Relaxed structures from a DFT study of Cr on Al's site at the 1/2⟨110⟩ edge dislocation in Al (Fm-3m)

They can include metastable forms and reference structures, such as a clean host or a free molecule. Learned potentials proposed many of the starting structures, and made any amorphous part.

The defect in the dipole's cell (Al743Cr, net moment 1.1 μB), relaxed in PBEsol with the first 502 atoms held:
744
Lattice="44.2214 0 0 0.0733 27.8419 2.4589 0 0 9.8355" pbc="T T T"
Al 5.705 1.381 0.748
Al 17.616 1.38 0.744
Al 8.663 1.494 0.717
Al 11.652 1.538 0.703
Al 14.649 1.497 0.713
Al 35.269 0.74 0.849
Al 29.39 0.795 0.841
Al 38.201 0.826 0.834
Al 26.454 0.918 0.82
Al 41.128 0.952 0.814
Al 23.516 1.069 0.798
Al 44.054 1.094 0.795
Al 2.763 1.239 0.775
Al 20.571 1.227 0.774
Al 29.549 7.71 0.784
Al 26.724 7.805 0.781
Al 23.913 7.932 0.781
Al 43.688 7.966 0.775
Al 2.254 8.104 0.787
Al 21.132 8.079 0.795
Al 18.395 8.247 0.841
Al 4.997 8.258 0.827
Al 32.329 0.727 0.852
Al 7.69 8.405 0.917
Al 15.707 8.394 0.939
Al 10.361 8.413 1.019
Al 13.035 8.398 1.031
Al 7.086 3.719 1.524
Al 16.238 3.718 1.517
Al 10.112 3.793 1.476
Al 13.195 3.79 1.47
Al 33.798 3.027 1.644
Al 27.994 3.139 1.628
Al 30.898 3.052 1.641
Al 36.697 3.073 1.636
Al 39.597 3.172 1.621
Al 25.085 3.265 1.61
Al 42.499 3.298 1.605
Al 1.188 3.435 1.587
Al 22.164 3.411 1.589
Al 4.118 3.578 1.564
Al 19.221 3.568 1.561
Al 25.406 10.202 1.598
Al 22.637 10.352 1.61
Al 3.505 10.539 1.625
Al 19.889 10.521 1.634
Al 22.864 17.443 1.628
Al 20.097 17.596 1.641
Al 6.101 17.719 1.649
Al 17.312 17.719 1.646
Al 8.904 17.8 1.65
Al 11.71 17.828 1.65
Al 14.514 17.8 1.649
Al 6.241 10.697 1.658
Al 17.155 10.689 1.668
Al 8.977 10.79 1.696
Al 11.7 10.8 1.716
Al 14.421 10.78 1.704
Al 11.655 6.036 2.095
Al 8.524 6.027 2.199
Al 14.783 6.018 2.173
Al 5.454 5.922 2.335
Al 17.883 5.912 2.322
Al 32.364 5.342 2.441
Al 29.497 5.393 2.436
Al 35.23 5.352 2.439
Al 38.097 5.42 2.431
Al 26.625 5.492 2.425
Al 40.967 5.527 2.42
Al 23.745 5.62 2.411
Al 43.842 5.652 2.407
Al 2.512 5.784 2.388
Al 20.845 5.761 2.386
Al 24.095 12.63 2.425
Al 21.346 12.799 2.448
Al 24.37 19.717 2.442
Al 1.468 26.739 2.443
Al 22.008 26.727 2.445
Al 4.394 26.88 2.424
Al 19.069 26.879 2.423
Al 7.321 27.003 2.404
Al 16.133 27.007 2.401
Al 4.802 12.976 2.467
Al 18.598 12.964 2.473
Al 7.563 13.094 2.491
Al 10.326 13.146 2.512
Al 13.083 13.143 2.515
Al 15.841 13.085 2.497
Al 21.592 19.866 2.459
Al 4.633 19.992 2.464
Al 18.784 19.995 2.46
Al 7.463 20.091 2.46
Al 10.297 20.148 2.455
Al 13.13 20.15 2.454
Al 15.961 20.096 2.456
Al 27.911 26.417 2.5
Al 24.955 26.569 2.469
Al 42.76 26.595 2.463
Al 22.045 1.147 3.245
Al 1.297 1.166 3.244
Al 4.233 1.311 3.221
Al 19.095 1.305 3.219
Al 7.181 1.444 3.191
Al 16.135 1.446 3.186
Al 10.153 1.526 3.166
Al 13.155 1.528 3.164
Al 28.135 7.753 3.241
Al 25.316 7.866 3.239
Al 0.865 8.034 3.237
Al 22.517 8.003 3.244
Al 33.799 0.723 3.311
Al 30.859 0.752 3.307
Al 36.736 0.776 3.302
Al 27.922 0.852 3.29
Al 39.665 0.886 3.283
Al 24.986 0.992 3.268
Al 42.591 1.023 3.263
Al 3.632 8.179 3.261
Al 19.757 8.16 3.271
Al 6.349 8.34 3.325
Al 17.047 8.333 3.343
Al 22.78 15.08 3.26
Al 20.027 15.244 3.281
Al 6.145 15.385 3.292
Al 17.263 15.379 3.293
Al 8.927 15.467 3.3
Al 11.709 15.494 3.305
Al 14.488 15.464 3.302
Al 26.151 21.96 3.344
Al 23.22 22.108 3.301
Al 3.112 22.243 3.283
Al 20.329 22.245 3.282
Al 5.983 22.359 3.272
Al 8.851 22.444 3.263
Al 14.583 22.448 3.261
Al 17.453 22.364 3.269
Al 11.717 22.477 3.258
Al 9.027 8.428 3.433
Al 11.697 8.394 3.499
Al 14.37 8.41 3.452
Al 11.652 3.796 3.923
Al 2.65 3.506 4.036
Al 20.697 3.488 4.035
Al 17.735 3.647 4
Al 5.596 3.651 4.005
Al 8.59 3.769 3.958
Al 14.726 3.768 3.95
Al 32.348 3.03 4.102
Al 35.247 3.042 4.1
Al 29.447 3.089 4.094
Al 38.147 3.118 4.088
Al 26.541 3.199 4.078
Al 41.047 3.233 4.072
Al 23.627 3.337 4.059
Al 43.952 3.366 4.055
Al 26.798 10.138 4.054
Al 24.019 10.274 4.062
Al 21.261 10.434 4.079
Al 2.13 10.458 4.072
Al 4.874 10.62 4.099
Al 18.521 10.609 4.109
Al 15.787 10.747 4.146
Al 7.609 10.757 4.136
Al 24.239 17.359 4.075
Al 21.483 17.522 4.095
Al 4.702 17.663 4.107
Al 18.706 17.662 4.103
Al 7.502 17.765 4.108
Al 10.307 17.821 4.109
Al 13.113 17.821 4.108
Al 15.914 17.766 4.107
Al 24.828 24.307 4.126
Al 1.567 24.467 4.101
Al 21.895 24.46 4.102
Al 4.472 24.598 4.084
Al 18.979 24.6 4.082
Al 7.372 24.71 4.068
Al 16.072 24.715 4.065
Al 10.271 24.779 4.057
Al 13.17 24.782 4.056
Al 10.341 10.801 4.169
Al 13.059 10.794 4.173
Al 10.096 6.039 4.586
Al 13.213 6.032 4.57
Al 6.968 5.985 4.738
Al 16.353 5.978 4.715
Al 19.376 5.836 4.822
Al 3.973 5.853 4.828
Al 11.724 27.094 4.846
Al 33.797 5.339 4.899
Al 28.062 5.438 4.89
Al 30.931 5.361 4.898
Al 36.663 5.38 4.894
Al 39.532 5.47 4.885
Al 25.187 5.554 4.878
Al 42.403 5.588 4.873
Al 1.063 5.718 4.858
Al 22.299 5.689 4.859
Al 25.473 12.552 4.875
Al 22.72 12.714 4.894
Al 3.424 12.899 4.914
Al 19.973 12.884 4.919
Al 6.181 13.042 4.938
Al 17.221 13.032 4.944
Al 22.986 19.793 4.912
Al 20.191 19.933 4.919
Al 6.047 20.046 4.921
Al 17.374 20.05 4.917
Al 8.88 20.126 4.916
Al 14.546 20.129 4.914
Al 11.713 20.156 4.913
Al 26.432 26.49 4.943
Al 23.481 26.648 4.915
Al 44.226 26.667 4.911
Al 2.931 26.811 4.892
Al 20.538 26.804 4.893
Al 5.857 26.946 4.872
Al 17.601 26.947 4.871
Al 8.787 27.05 4.854
Al 14.664 27.054 4.852
Al 8.945 13.128 4.961
Al 14.462 13.121 4.967
Al 11.705 13.151 4.976
Al 29.393 26.355 4.975
Al 8.663 1.494 5.635
Al 11.652 1.538 5.621
Al 14.649 1.497 5.631
Al 26.454 0.919 5.738
Al 41.128 0.952 5.732
Al 23.516 1.069 5.716
Al 44.054 1.094 5.713
Al 2.763 1.239 5.692
Al 20.571 1.227 5.692
Al 5.705 1.381 5.666
Al 17.616 1.38 5.662
Al 29.549 7.71 5.702
Al 26.724 7.805 5.698
Al 23.913 7.932 5.698
Al 43.688 7.966 5.693
Al 2.254 8.104 5.704
Al 21.132 8.079 5.712
Al 4.997 8.258 5.745
Al 24.154 14.994 5.707
Al 21.405 15.164 5.73
Al 4.758 15.325 5.746
Al 18.647 15.317 5.747
Al 21.772 22.178 5.749
Al 4.548 22.304 5.736
Al 18.89 22.308 5.734
Al 7.418 22.407 5.726
Al 16.018 22.412 5.723
Al 10.284 22.468 5.719
Al 13.15 22.47 5.718
Al 32.329 0.727 5.77
Al 35.269 0.74 5.767
Al 29.39 0.795 5.759
Al 38.201 0.826 5.752
Al 18.395 8.247 5.759
Al 7.69 8.405 5.835
Al 7.536 15.433 5.756
Al 15.876 15.428 5.757
Al 10.318 15.488 5.762
Al 13.099 15.486 5.763
Al 24.678 22.036 5.776
Al 10.361 8.413 5.937
Al 13.035 8.397 5.948
Al 15.707 8.394 5.856
Al 7.086 3.719 6.442
Al 16.238 3.718 6.435
Al 10.112 3.792 6.393
Al 13.195 3.789 6.388
Al 27.994 3.139 6.546
Al 39.597 3.172 6.539
Al 25.085 3.265 6.528
Al 42.499 3.298 6.522
Al 1.188 3.435 6.505
Al 22.164 3.411 6.507
Al 4.118 3.578 6.481
Al 19.221 3.568 6.479
Al 25.406 10.202 6.516
Al 22.637 10.352 6.528
Al 3.505 10.539 6.543
Al 22.864 17.443 6.545
Al 20.435 24.532 6.55
Al 5.922 24.658 6.534
Al 17.525 24.662 6.532
Al 8.822 24.752 6.52
Al 11.72 24.79 6.514
Al 14.621 24.756 6.518
Al 33.798 3.027 6.561
Al 30.898 3.052 6.558
Al 36.697 3.073 6.554
Al 19.889 10.521 6.552
Al 6.241 10.697 6.576
Al 17.155 10.689 6.586
Al 8.977 10.79 6.614
Al 11.7 10.8 6.634
Al 14.421 10.78 6.622
Al 20.097 17.596 6.559
Al 6.101 17.719 6.567
Al 17.312 17.719 6.564
Al 8.904 17.8 6.567
Al 11.71 17.828 6.567
Al 14.514 17.8 6.566
Al 26.307 24.227 6.601
Al 23.359 24.385 6.572
Al 3.02 24.534 6.551
Al 11.655 6.036 7.013
Al 8.525 6.027 7.116
Al 14.782 6.018 7.09
Al 17.883 5.912 7.24
Al 38.097 5.42 7.349
Al 26.625 5.492 7.343
Al 40.967 5.527 7.338
Al 23.745 5.62 7.328
Al 43.842 5.652 7.325
Al 2.512 5.784 7.306
Al 20.845 5.761 7.304
Al 5.454 5.922 7.253
Al 24.095 12.63 7.343
Al 4.394 26.88 7.342
Al 19.069 26.879 7.341
Al 7.321 27.003 7.321
Al 16.133 27.007 7.319
Al 10.255 27.081 7.307
Al 13.195 27.084 7.307
Al 32.364 5.342 7.358
Al 29.497 5.393 7.354
Al 35.23 5.352 7.356
Al 21.346 12.799 7.365
Al 4.802 12.976 7.385
Al 18.598 12.964 7.391
Al 7.563 13.094 7.408
Al 10.326 13.146 7.43
Al 13.083 13.143 7.433
Al 15.841 13.085 7.415
Al 24.37 19.717 7.36
Al 21.592 19.866 7.376
Al 4.633 19.992 7.382
Al 18.784 19.995 7.377
Al 7.463 20.091 7.377
Al 10.297 20.148 7.373
Al 13.13 20.15 7.372
Al 15.961 20.096 7.374
Al 27.911 26.417 7.418
Al 24.955 26.569 7.387
Al 42.76 26.595 7.38
Al 1.468 26.739 7.361
Al 22.008 26.727 7.363
Al 4.233 1.311 8.139
Al 19.095 1.305 8.136
Al 7.181 1.444 8.108
Al 16.135 1.446 8.104
Al 10.153 1.526 8.083
Al 13.154 1.528 8.081
Al 33.799 0.723 8.229
Al 30.859 0.752 8.224
Al 36.736 0.776 8.219
Al 27.922 0.852 8.207
Al 39.665 0.886 8.2
Al 24.986 0.992 8.185
Al 42.591 1.023 8.18
Al 22.045 1.147 8.163
Al 1.297 1.166 8.161
Al 28.135 7.753 8.158
Al 25.316 7.866 8.156
Al 0.865 8.034 8.155
Al 22.518 8.003 8.161
Al 3.632 8.179 8.178
Al 19.757 8.159 8.188
Al 6.349 8.34 8.242
Al 22.78 15.08 8.178
Al 20.027 15.244 8.198
Al 6.145 15.385 8.21
Al 17.263 15.379 8.211
Al 8.927 15.467 8.218
Al 11.709 15.494 8.223
Al 14.488 15.464 8.22
Al 23.22 22.108 8.219
Al 3.112 22.243 8.201
Al 20.329 22.245 8.2
Al 5.983 22.359 8.19
Al 8.851 22.444 8.18
Al 14.583 22.448 8.178
Al 17.453 22.364 8.187
Al 11.717 22.477 8.176
Al 17.047 8.334 8.26
Al 26.151 21.96 8.262
Al 9.026 8.428 8.35
Al 11.697 8.394 8.416
Al 14.37 8.41 8.369
Al 11.652 3.796 8.841
Al 17.735 3.647 8.917
Al 5.597 3.651 8.922
Al 8.59 3.769 8.875
Al 14.726 3.768 8.867
Al 32.348 3.03 9.02
Al 35.247 3.042 9.017
Al 29.447 3.089 9.011
Al 38.147 3.118 9.005
Al 26.541 3.199 8.996
Al 41.047 3.233 8.989
Al 23.627 3.337 8.976
Al 43.952 3.366 8.972
Al 2.649 3.506 8.953
Al 20.697 3.488 8.953
Al 26.798 10.138 8.971
Al 24.019 10.274 8.979
Al 21.261 10.434 8.996
Al 2.13 10.458 8.99
Al 4.874 10.62 9.017
Al 18.522 10.609 9.026
Al 24.239 17.359 8.993
Al 21.483 17.522 9.012
Al 4.702 17.663 9.024
Al 18.706 17.662 9.021
Al 7.502 17.765 9.025
Al 10.307 17.821 9.026
Al 13.113 17.821 9.025
Al 15.914 17.766 9.024
Al 24.828 24.307 9.044
Al 1.567 24.467 9.018
Al 21.895 24.46 9.019
Al 4.472 24.598 9.001
Al 18.979 24.6 8.999
Al 7.372 24.71 8.985
Al 16.072 24.715 8.983
Al 10.271 24.779 8.975
Al 13.17 24.782 8.974
Al 15.787 10.747 9.063
Al 7.609 10.757 9.053
Al 10.341 10.801 9.086
Al 13.059 10.794 9.09
Al 10.095 6.039 9.503
Al 13.213 6.032 9.488
Al 16.352 5.978 9.631
Al 19.376 5.836 9.739
Al 3.973 5.853 9.745
Al 6.968 5.985 9.654
Al 33.797 5.339 9.816
Al 28.062 5.438 9.807
Al 30.931 5.361 9.815
Al 36.663 5.38 9.811
Al 39.532 5.47 9.802
Al 25.187 5.554 9.795
Al 42.403 5.588 9.79
Al 1.063 5.718 9.775
Al 22.299 5.689 9.777
Al 25.473 12.552 9.792
Al 22.72 12.714 9.812
Al 3.424 12.899 9.832
Al 19.973 12.884 9.837
Al 22.986 19.793 9.829
Al 20.191 19.933 9.836
Al 6.047 20.046 9.838
Al 17.374 20.05 9.834
Al 8.88 20.126 9.833
Al 14.546 20.129 9.831
Al 11.713 20.156 9.83
Al 23.481 26.648 9.833
Al 44.226 26.667 9.828
Al 2.931 26.811 9.81
Al 20.538 26.804 9.81
Al 5.857 26.946 9.79
Al 17.601 26.948 9.788
Al 8.787 27.05 9.771
Al 11.724 27.094 9.764
Al 14.664 27.054 9.77
Al 6.181 13.042 9.855
Al 17.221 13.032 9.861
Al 8.945 13.128 9.878
Al 14.462 13.122 9.884
Al 11.705 13.151 9.893
Al 29.393 26.355 9.893
Al 26.432 26.49 9.86
Al 24.154 14.994 10.624
Al 21.405 15.164 10.648
Al 7.418 22.407 10.643
Al 16.018 22.412 10.64
Al 10.284 22.468 10.636
Al 13.15 22.47 10.635
Al 4.758 15.325 10.664
Al 18.647 15.317 10.664
Al 7.536 15.433 10.673
Al 15.876 15.428 10.674
Al 10.318 15.488 10.68
Al 13.099 15.486 10.681
Al 24.677 22.036 10.693
Al 21.772 22.178 10.667
Al 4.548 22.304 10.654
Al 18.89 22.308 10.651
Al 17.525 24.662 11.449
Al 8.822 24.751 11.437
Al 11.72 24.79 11.431
Al 14.621 24.756 11.435
Al 26.307 24.227 11.519
Al 23.359 24.385 11.489
Al 3.02 24.534 11.468
Al 20.435 24.532 11.468
Al 5.922 24.658 11.452
Al 10.255 27.081 12.225
Al 13.195 27.084 12.224
Al 32.384 7.667 0.787
Al 35.218 7.674 0.788
Al 38.045 7.739 0.784
Al 40.872 7.844 0.777
Al 31.094 17.026 1.538
Al 33.847 16.993 1.539
Al 30.995 10.007 1.592
Al 33.805 9.995 1.596
Al 28.195 10.083 1.593
Al 36.603 10.057 1.595
Al 39.398 10.123 1.598
Al 42.195 10.238 1.597
Al 0.749 10.383 1.606
Cr 36.494 17.034 1.571
Al 28.349 17.107 1.57
Al 39.165 17.141 1.59
Al 25.611 17.271 1.603
Al 41.957 17.305 1.626
Al 0.512 17.456 1.64
Al 3.301 17.599 1.646
Al 32.465 19.411 2.201
Al 35.126 19.282 2.252
Al 37.753 19.345 2.341
Al 29.789 19.408 2.28
Al 32.4 12.318 2.402
Al 29.626 12.374 2.403
Al 35.19 12.375 2.405
Al 37.964 12.445 2.415
Al 26.855 12.482 2.41
Al 40.748 12.51 2.425
Al 43.508 12.661 2.433
Al 2.045 12.822 2.447
Al 27.1 19.546 2.388
Al 40.454 19.578 2.418
Al 43.23 19.727 2.458
Al 1.81 19.865 2.466
Al 30.89 26.303 2.529
Al 33.896 26.268 2.531
Al 36.866 26.328 2.514
Al 39.817 26.449 2.484
Al 30.966 7.679 3.245
Al 33.799 7.66 3.248
Al 36.632 7.699 3.242
Al 39.463 7.784 3.239
Al 42.283 7.903 3.234
Al 33.769 14.64 3.206
Al 31.028 14.675 3.202
Al 28.279 14.768 3.215
Al 36.55 14.78 3.164
Al 39.336 14.782 3.245
Al 25.526 14.911 3.236
Al 42.076 14.938 3.262
Al 0.604 15.104 3.27
Al 3.37 15.256 3.282
Al 41.555 21.974 3.317
Al 0.236 22.11 3.296
Al 38.593 21.817 3.368
Al 35.522 21.713 3.514
Al 29.206 21.821 3.463
Al 32.364 21.774 3.59
Al 35.17 17.017 3.929
Al 35.203 10.002 4.05
Al 38.003 10.068 4.05
Al 32.448 16.993 3.99
Al 29.717 17.056 4.01
Al 37.843 17.077 3.967
Al 26.979 17.185 4.046
Al 29.592 10.038 4.053
Al 32.397 9.991 4.054
Al 40.802 10.174 4.057
Al 43.587 10.307 4.062
Al 40.583 17.207 4.063
Al 43.349 17.381 4.091
Al 1.906 17.529 4.103
Al 39.929 24.176 4.137
Al 42.875 24.325 4.117
Al 30.821 24.034 4.212
Al 33.93 23.995 4.222
Al 36.954 24.041 4.183
Al 27.797 24.148 4.162
Al 31.127 19.397 4.685
Al 33.795 19.391 4.667
Al 36.449 19.378 4.825
Al 28.449 19.462 4.798
Al 31.009 12.337 4.865
Al 33.793 12.316 4.865
Al 28.236 12.421 4.866
Al 36.577 12.364 4.858
Al 39.36 12.448 4.88
Al 42.132 12.581 4.89
Al 0.67 12.739 4.898
Al 39.108 19.482 4.855
Al 25.742 19.633 4.88
Al 41.839 19.646 4.896
Al 0.407 19.797 4.922
Al 3.219 19.93 4.924
Al 41.291 26.522 4.93
Al 32.392 26.27 4.989
Al 35.385 26.29 4.986
Al 38.344 26.385 4.955
Al 35.173 14.683 5.621
Al 37.934 14.75 5.643
Al 32.383 7.663 5.706
Al 35.217 7.676 5.705
Al 38.047 7.739 5.7
Al 40.874 7.841 5.695
Al 29.657 14.717 5.667
Al 32.41 14.658 5.662
Al 26.9 14.832 5.683
Al 40.697 14.863 5.715
Al 43.447 15.022 5.725
Al 1.988 15.179 5.735
Al 1.677 22.178 5.747
Al 27.657 21.884 5.849
Al 40.09 21.908 5.785
Al 43.014 22.042 5.759
Al 37.066 21.791 5.926
Al 30.797 21.784 6.004
Al 33.938 21.752 6.044
Al 33.798 17.002 6.448
Al 30.995 10.008 6.514
Al 33.801 9.988 6.515
Al 36.604 10.033 6.511
Al 28.195 10.084 6.513
Al 39.402 10.114 6.516
Al 42.194 10.239 6.519
Al 0.749 10.383 6.526
Al 31.079 17.029 6.459
Al 36.514 17.026 6.481
Al 28.343 17.108 6.488
Al 39.235 17.144 6.523
Al 25.61 17.273 6.521
Al 41.976 17.303 6.543
Al 0.521 17.455 6.557
Al 3.302 17.598 6.564
Al 29.303 24.077 6.645
Al 38.454 24.118 6.614
Al 41.412 24.258 6.581
Al 0.114 24.397 6.564
Al 32.372 24.01 6.684
Al 35.447 24.01 6.673
Al 32.447 19.423 7.114
Al 35.113 19.346 7.216
Al 29.781 19.411 7.201
Al 32.407 12.328 7.322
Al 35.187 12.334 7.318
Al 29.627 12.38 7.323
Al 37.967 12.399 7.326
Al 26.854 12.482 7.328
Al 40.74 12.52 7.343
Al 37.783 19.417 7.329
Al 27.098 19.546 7.307
Al 40.488 19.592 7.34
Al 43.507 12.667 7.352
Al 2.046 12.821 7.364
Al 43.24 19.73 7.374
Al 1.815 19.865 7.385
Al 30.888 26.303 7.443
Al 33.89 26.27 7.45
Al 36.867 26.329 7.431
Al 39.821 26.454 7.4
Al 31.056 14.694 8.124
Al 33.816 14.671 8.125
Al 36.554 14.689 8.087
Al 28.285 14.768 8.133
Al 30.966 7.68 8.163
Al 33.801 7.665 8.166
Al 36.632 7.701 8.162
Al 39.46 7.789 8.158
Al 42.282 7.903 8.153
Al 39.291 14.806 8.166
Al 25.528 14.91 8.154
Al 42.051 14.954 8.183
Al 0.6 15.102 8.19
Al 3.369 15.255 8.201
Al 41.57 21.989 8.226
Al 0.242 22.114 8.212
Al 38.62 21.863 8.286
Al 29.205 21.823 8.382
Al 35.507 21.749 8.462
Al 32.363 21.777 8.52
Al 32.455 17.033 8.915
Al 29.719 17.056 8.932
Al 29.596 10.041 8.971
Al 32.4 9.998 8.973
Al 35.206 10.009 8.974
Al 37.999 10.075 8.975
Al 40.796 10.181 8.977
Al 43.584 10.312 8.979
Al 35.175 16.994 8.994
Al 37.848 17.067 9.032
Al 26.979 17.182 8.963
Al 40.584 17.243 8.997
Al 43.348 17.379 9.012
Al 1.906 17.528 9.021
Al 42.88 24.33 9.032
Al 30.823 24.035 9.128
Al 33.92 24.003 9.146
Al 36.96 24.047 9.102
Al 27.796 24.149 9.079
Al 39.942 24.193 9.058
Al 31.103 19.415 9.607
Al 33.762 19.433 9.574
Al 36.45 19.286 9.743
Al 28.439 19.461 9.719
Al 31.019 12.347 9.777
Al 33.801 12.329 9.783
Al 28.24 12.424 9.782
Al 36.576 12.409 9.792
Al 39.348 12.465 9.801
Al 42.122 12.593 9.803
Al 0.666 12.743 9.816
Al 39.137 19.544 9.773
Al 25.739 19.632 9.798
Al 41.859 19.669 9.82
Al 0.411 19.796 9.841
Al 3.221 19.929 9.842
Al 32.386 26.275 9.909
Al 35.385 26.29 9.905
Al 38.346 26.387 9.876
Al 41.294 26.525 9.851
Al 29.666 14.721 10.58
Al 32.437 14.671 10.578
Al 35.204 14.746 10.603
Al 26.904 14.832 10.601
Al 37.9 14.819 10.624
Al 40.67 14.874 10.632
Al 43.439 15.025 10.64
Al 1.985 15.179 10.654
Al 40.111 21.929 10.715
Al 43.017 22.05 10.678
Al 1.676 22.177 10.666
Al 37.094 21.736 10.804
Al 27.656 21.886 10.767
Al 30.783 21.793 10.927
Al 33.944 21.75 10.98
Al 38.445 24.099 11.537
Al 41.414 24.26 11.508
Al 0.114 24.397 11.485
Al 32.371 24.01 11.603
Al 35.465 23.991 11.581
Al 29.301 24.081 11.562
